Relaxed surfaces of AgLiCu2I4 (I-42m)

Miller indices refer to the conventional cell with roughly a = 6.2 Å, c = 12.4 Å. A slab's termination, or an adsorbate's site, needn't be the most stable one. Unless it was free, the lattice is the bulk crystal's, which may come from another functional.

A (102) slab (5 Ag, 10 Cu, 20 I and 5 Li atoms), relaxed in r2SCAN:
40
Lattice="6.1811 0 0 0 17.7748 0 0 0 23.5347" pbc="T T F"
I 1.812 9.153 7.037
I 1.532 4.931 7.171
I 1.466 13.699 7.349
I 1.692 0.235 7.359
Li 2.836 11.474 7.895
Cu 2.717 6.998 8.01
Cu 2.615 15.808 8.168
Ag 2.121 2.664 8.769
Cu 0.308 4.694 9.415
Ag 0.285 9.148 9.369
Li 0.036 0.208 9.477
I 4.875 2.617 9.548
I 4.783 6.84 9.479
Cu 0.125 13.513 9.548
I 4.768 15.678 9.511
I 4.729 11.428 9.788
Cu 3.173 2.621 11.51
I 1.7 4.795 11.649
I 1.587 13.511 11.743
I 1.587 0.544 11.792
Li 3.324 7.028 11.767
Ag 3.066 15.915 11.767
I 1.7 9.26 11.886
Cu 3.173 11.434 12.024
I 4.729 2.627 13.747
Cu 0.125 0.542 13.986
I 4.875 11.438 13.987
I 4.768 16.152 14.024
I 4.783 7.215 14.056
Cu 0.308 9.361 14.12
Li 0.036 13.847 14.058
Ag 0.285 4.907 14.166
Ag 2.121 11.392 14.766
Cu 2.615 16.022 15.367
Cu 2.717 7.058 15.524
Li 2.836 2.581 15.64
I 1.466 0.356 16.186
I 1.692 13.82 16.176
I 1.532 9.124 16.364
I 1.812 4.902 16.498

A (001) slab (2 Ag, 4 Cu, 8 I and 2 Li atoms), relaxed in r2SCAN:
16
Lattice="6.1811 0 0 0 6.1811 0 0 0 27.1718" pbc="T T F"
I 4.424 1.462 8.636
I 1.757 4.719 8.636
Cu 0 3.091 8.859
Ag 0 0 10.32
Li 3.091 3.091 10.425
I 1.557 1.574 12.131
I 4.624 4.607 12.131
Cu 3.091 0 13.572
Cu 0 3.091 13.6
I 4.648 1.516 15.04
I 1.533 4.665 15.04
Li 0 0 16.747
Ag 3.091 3.091 16.852
Cu 3.091 0 18.313
I 1.334 1.628 18.536
I 4.848 4.553 18.536

A (111) slab (5 Ag, 10 Cu, 20 I and 5 Li atoms), relaxed in r2SCAN with the first 16 atoms held:
40
Lattice="8.7414 0 0 -4.3707 13.499 0 0 0 24.2673" pbc="T T F"
I 4.371 0.955 10.343
I 0 0.92 10.444
Cu 2.185 2.313 10.864
Cu 6.556 2.313 10.864
I -2.239 10.439 11.335
I 2.239 10.439 11.335
Ag 0 12.084 11.898
Li 4.371 12.084 11.898
I 0 6.997 12.411
I 4.371 6.962 12.512
Cu -2.185 8.355 12.932
Cu 2.185 8.355 12.932
I 2.239 2.982 13.403
I 6.503 2.982 13.403
Ag 0 4.627 13.966
Li 4.371 4.627 13.966
I -2.138 11.881 6.91
I 2.138 11.881 6.91
Cu -2.171 9.611 8.041
Cu 2.171 9.611 8.041
I 4.371 8.343 8.097
Li 0 12.842 8.127
I 0 8.297 8.178
Ag 4.371 12.746 8.251
I 2.133 4.368 9.315
I 6.608 4.368 9.315
Li 0 5.988 9.638
Ag 4.371 6.015 9.651
Ag 4.371 9.827 13.921
Li 0 9.933 13.922
Cu 2.201 0.553 14.107
Cu 6.54 0.553 14.107
I 4.371 12.828 14.562
I 0 12.837 14.688
I -2.09 9.074 15.534
I 2.09 9.074 15.534
Cu 2.154 6.599 16.127
Cu 6.587 6.599 16.127
I 4.371 5.433 16.575
I 0 5.395 16.712
